Relaxed crystal structures

LiIr2Si (Fm-3m), relaxed in r2SCAN:
{"group": "Fm-3m", "cell": {"a": 5.769}, "sites": [["Li", "4a", 0, 0, 0], ["Ir", "8c", 0.25, 0.25, 0.25], ["Si", "4b", 0.5, 0.5, 0.5]]}

IrBeSi (Pnma), relaxed in r2SCAN:
{"group": "Pnma", "cell": {"a": 5.294, "b": 3.526, "c": 7.699}, "sites": [["Si", "4c", 0.0849, 0.25, 0.631], ["Be", "4c", 0.1254, 0.25, 0.0212], ["Ir", "4c", 0.7444, 0.25, 0.1717]]}

IrBeSi (F-43m), relaxed in r2SCAN:
{"group": "F-43m", "cell": {"a": 5.5}, "sites": [["Be", "4a", 0, 0, 0], ["Si", "4b", 0.5, 0.5, 0.5], ["Ir", "4c", 0.25, 0.25, 0.25]]}

Ir3Be5Si (I4mm), relaxed in r2SCAN:
{"group": "I4mm", "cell": {"a": 2.876, "c": 22.917}, "sites": [["Ir", "2a", 0, 0, 0], ["Si", "2a", 0, 0, 0.5604], ["Be", "2a", 0, 0, 0.1205], ["Ir", "2a", 0, 0, 0.6688], ["Be", "2a", 0, 0, 0.2266], ["Be", "2a", 0, 0, 0.778], ["Ir", "2a", 0, 0, 0.3334], ["Be", "2a", 0, 0, 0.8861], ["Be", "2a", 0, 0, 0.437]]}

ScIrSi2 (Pnma), relaxed in r2SCAN:
{"group": "Pnma", "cell": {"a": 6.321, "b": 4.046, "c": 9.522}, "sites": [["Sc", "4c", 0.2354, 0.25, 0.6853], ["Ir", "4c", 0.0884, 0.25, 0.402], ["Si", "4c", 0.2317, 0.25, 0.9744], ["Si", "4c", 0.461, 0.25, 0.3398]]}

IrBe2Si (Pmmn), relaxed in r2SCAN:
{"group": "Pmmn", "origin": 2, "cell": {"a": 4.824, "b": 4.054, "c": 4.554}, "sites": [["Ir", "2a", 0.25, 0.25, 0.7047], ["Si", "2b", 0.25, 0.75, 0.3931], ["Be", "4f", 0.0037, 0.25, 0.1482]]}

RuIrSi2 (P21), relaxed in r2SCAN:
{"group": "P2_1", "cell": {"a": 4.702, "b": 4.719, "c": 4.757, "beta": 90.17}, "sites": [["Ru", "2a", 0.1381, 0.137, 0.8816], ["Ir", "2a", 0.3659, 0.8714, 0.3876], ["Si", "2a", 0.8439, 0.8411, 0.5908], ["Si", "2a", 0.6652, 0.1616, 0.0818]]}

IrAl2Si (P63/mmc), relaxed in r2SCAN:
{"group": "P6_3/mmc", "cell": {"a": 4.237, "c": 7.645}, "sites": [["Ir", "2c", "1/3", "2/3", 0.25], ["Si", "2b", 0, 0, 0.25], ["Al", "4f", "1/3", "2/3", 0.5813]]}

IrAl2Si (P-3m1), relaxed in r2SCAN:
{"group": "P-3m1", "cell": {"a": 4.228, "c": 7.606}, "sites": [["Ir", "2d", "1/3", "2/3", 0.2509], ["Si", "2c", 0, 0, 0.1938], ["Al", "2d", "1/3", "2/3", 0.5843], ["Al", "2d", "1/3", "2/3", 0.9229]]}

IrBeSi (P4/nmm), relaxed in r2SCAN:
{"group": "P4/nmm", "origin": 2, "cell": {"a": 3.2, "c": 7.153}, "sites": [["Be", "2a", 0.75, 0.25, 0], ["Ir", "2c", 0.25, 0.25, 0.2578], ["Si", "2c", 0.25, 0.25, 0.6097]]}

IrBeSi (F-43m), relaxed in PBEsol:
{"group": "F-43m", "cell": {"a": 5.487}, "sites": [["Be", "4a", 0, 0, 0], ["Si", "4b", 0.5, 0.5, 0.5], ["Ir", "4c", 0.25, 0.25, 0.25]]}

Ir3Be2Si (P-3m1), relaxed in r2SCAN:
{"group": "P-3m1", "cell": {"a": 4.01, "c": 4.949}, "sites": [["Si", "1a", 0, 0, 0], ["Ir", "1b", 0, 0, 0.5], ["Ir", "2d", "1/3", "2/3", 0.1652], ["Be", "2d", "1/3", "2/3", 0.6444]]}
